Relaxed surfaces of Nd3BiO6 (Ia-3)

Miller indices refer to the conventional cell with roughly a = 11.2 Å. A slab's termination, or an adsorbate's site, needn't be the most stable one. Unless it was free, the lattice is the bulk crystal's, which may come from another functional.

A (111) slab (16 Bi, 48 Nd and 96 O atoms), relaxed in r2SCAN:
160
Lattice="15.7409 0 0 7.8704 13.632 0 0 0 27.3414" pbc="T T F"
O 15.679 1.982 7.964
O 4.018 2.072 8.012
O 11.937 2.443 8.012
O 7.656 9.116 8.012
O 21.926 12.587 7.964
O 9.618 12.695 7.964
O 7.702 2.274 8.488
O 9.921 5.533 8.488
O 5.989 5.825 8.488
O 13.387 5.454 8.576
O 20.065 8.867 8.576
O 13.771 12.943 8.576
Nd 12.126 0.204 8.664
Nd 1.984 3.029 8.664
Nd 9.907 3.162 8.717
Nd 5.655 3.472 8.717
Nd 8.049 6.999 8.717
Nd 9.502 10.399 8.664
Bi 0 0 8.885
Bi 7.904 0.086 8.854
Bi 3.993 6.744 8.854
Bi 11.714 6.802 8.854
Nd 13.946 3.227 8.953
Nd 21.714 10.464 8.953
Nd 11.562 13.573 8.953
Nd 15.353 6.647 9.242
Nd 18.048 9.972 9.242
Nd 13.821 10.644 9.242
O 17.378 7.763 9.47
O 13.775 8.332 9.47
O 16.069 11.168 9.47
O 16.031 4.45 9.617
O 11.58 11.156 9.617
O 19.612 11.658 9.617
O 10.115 0.9 9.677
O 3.593 4.422 9.677
O 9.904 8.31 9.677
O 13.555 1.128 10.044
O 2.07 1.329 10.044
O 7.986 11.175 10.044
O 7.611 0.105 11.007
O 5.993 3.284 10.957
O 9.9 3.548 10.957
O 11.844 6.539 11.007
O 7.718 6.8 10.957
O 4.156 6.988 11.007
O 13.742 3.76 11.428
O 21.354 10.021 11.428
O 12.126 13.483 11.428
O 15.437 6.81 11.525
O 17.865 9.964 11.525
O 13.92 10.49 11.525
Nd 9.652 1.34 11.879
Nd 4.205 4.604 11.879
Nd 17.675 7.587 11.881
Nd 9.755 7.689 11.879
Nd 13.474 8.164 11.881
Nd 16.074 11.514 11.881
Bi 15.761 4.413 11.994
Bi 7.87 4.544 12.021
Bi 11.683 11.408 11.994
Bi 19.779 11.443 11.994
Nd 5.921 1.346 12.221
Nd 11.615 4.454 12.221
Nd 6.076 7.832 12.221
Nd 2.235 0.998 12.282
Nd 13.759 1.436 12.282
Nd 7.618 11.197 12.282
O 15.966 2.183 12.607
O 9.648 12.345 12.607
O 21.608 12.736 12.607
O 18.07 5.525 12.901
O 11.491 8.853 12.901
O 17.662 12.886 12.901
O 11.616 2.099 12.967
O 3.88 2.523 12.967
O 8.115 9.01 12.967
O 7.938 2.508 13.122
O 6.074 5.503 13.122
O 9.6 5.621 13.122
O 14.012 8.011 14.219
O 17.538 8.129 14.219
O 15.673 11.124 14.219
O 5.949 0.746 14.44
O 15.496 4.622 14.374
O 12.12 4.779 14.44
O 5.542 8.107 14.44
O 19.731 11.109 14.374
O 11.996 11.533 14.374
O 2.003 0.896 14.735
O 13.963 1.287 14.735
O 7.645 11.449 14.735
Nd 15.994 2.435 15.059
Nd 17.536 5.8 15.12
Nd 11.996 9.178 15.12
Nd 9.853 12.196 15.059
Nd 17.691 12.286 15.12
Nd 21.376 12.634 15.059
Bi 3.832 2.189 15.347
Bi 11.929 2.224 15.347
Bi 15.741 9.088 15.32
Bi 7.85 9.219 15.347
Nd 7.537 2.118 15.46
Nd 10.138 5.468 15.46
Nd 13.857 5.943 15.463
Nd 5.936 6.045 15.46
Nd 19.406 9.028 15.463
Nd 13.96 12.292 15.463
O 9.691 3.142 15.817
O 5.746 3.668 15.817
O 8.174 6.822 15.817
O 11.485 0.149 15.914
O 2.257 3.611 15.914
O 9.869 9.872 15.914
O 19.455 6.644 16.334
O 11.767 7.093 16.334
O 16 13.527 16.334
O 15.893 6.832 16.385
O 13.711 10.084 16.385
O 17.618 10.348 16.385
O 15.625 2.457 17.297
O 21.541 12.303 17.297
O 10.057 12.504 17.297
O 3.999 1.974 17.724
O 12.032 2.476 17.724
O 13.708 5.322 17.665
O 7.58 9.182 17.724
O 20.019 9.21 17.665
O 13.496 12.732 17.665
O 7.542 2.464 17.871
O 9.836 5.3 17.871
O 6.233 5.869 17.871
Nd 9.79 2.988 18.099
Nd 5.563 3.66 18.099
Nd 8.258 6.985 18.099
Nd 12.049 0.059 18.388
Nd 1.897 3.168 18.388
Nd 9.665 10.405 18.388
Bi 0 0 18.457
Bi 11.897 6.83 18.488
Bi 19.618 6.888 18.488
Bi 15.707 13.546 18.488
Nd 15.562 6.633 18.624
Nd 17.956 10.16 18.624
Nd 13.705 10.47 18.624
Nd 14.11 3.233 18.678
Nd 21.627 10.603 18.678
Nd 11.486 13.428 18.678
O 9.841 0.689 18.766
O 3.547 4.765 18.766
O 10.224 8.178 18.766
O 17.623 7.807 18.853
O 13.69 8.099 18.853
O 15.909 11.358 18.853
O 15.955 4.516 19.329
O 11.674 11.189 19.329
O 19.593 11.56 19.329
O 13.994 0.937 19.377
O 1.685 1.045 19.377
O 7.933 11.65 19.377

A (110) slab (8 Bi, 24 Nd and 48 O atoms), relaxed in r2SCAN with the first 33 atoms held:
80
Lattice="9.6393 0 0 -3.2131 9.088 0 0 0 29.8619" pbc="T T F"
O -0.515 2.405 11.922
Bi 4.82 0 12.015
Bi -1.607 4.544 12.015
O 6.942 6.683 12.109
O 4.251 2.324 12.242
O 7.2 0.077 12.335
Nd 1.81 2.128 12.264
Nd -1.404 7.808 13.734
O 6.942 3.394 13.821
O 4.251 5.85 13.825
O -0.515 5.533 13.914
Nd 8.236 1.423 13.983
Nd 1.81 5.967 13.983
O 0.886 0.86 14.145
O 2.175 3.63 14.051
O 0.886 8.23 14.141
Nd 4.617 3.552 14.231
O 4.099 9.086 15.63
Nd 7.83 4.688 15.702
O -2.439 7.055 15.724
O 3.987 1.956 15.857
Bi 1.607 2.272 15.95
O -0.774 2.588 16.044
Bi 4.82 6.816 15.95
O 2.439 6.577 16.177
Nd 1.81 8.944 16.199
O 5.541 4.546 16.271
Nd 8.236 0.992 17.67
O 1.038 0.914 17.85
O 2.327 3.684 17.756
O -0.886 5.402 17.76
Nd 4.617 3.121 17.918
Nd -1.81 7.665 17.918
O 0.916 4.515 7.832
O 4.224 2.511 7.921
Nd 4.572 0.267 8.004
Bi 1.604 2.478 8.125
Bi 4.856 6.861 8.235
O 6.939 6.209 8.276
Nd -1.311 4.413 8.43
O 2.576 7.412 8.407
O -0.509 2.143 8.587
O -0.679 9.063 8.612
Nd 1.828 5.674 9.656
O 4.303 5.556 9.846
O 5.463 8.189 9.794
O 5.537 0.921 9.956
Nd 4.672 3.167 10
Nd -1.798 7.662 9.969
O 2.184 3.207 10.089
O 6.992 3.543 10.167
O -0.486 5.695 10.16
Nd 7.855 1.306 10.292
O -0.789 9.01 11.732
O 2.212 6.714 11.789
Nd 4.603 6.976 11.805
O 0.472 8.039 17.836
Nd 1.377 5.868 18.13
O 5.348 7.776 18.112
O 5.871 1.114 18.161
O 8.626 2.281 19.613
Nd 1.442 2.439 19.622
O 5.711 4.461 19.613
O 2.639 7 19.861
Bi 4.765 0.13 20.002
O 3.75 2.233 19.998
Bi -1.588 4.544 19.965
O -2.163 6.946 20.149
O 0.806 4.638 20.263
Nd 4.997 6.735 20.257
O 6.054 1.088 21.377
Nd 5.143 3.361 21.535
O 1.049 1.259 21.586
Nd 8.281 1.453 21.711
Nd 1.816 6.023 21.711
O 3.958 5.276 21.911
O 0.469 7.817 21.949
O 5.501 8.255 21.867
O 7.409 3.663 21.98
Nd -1.795 8.215 21.963
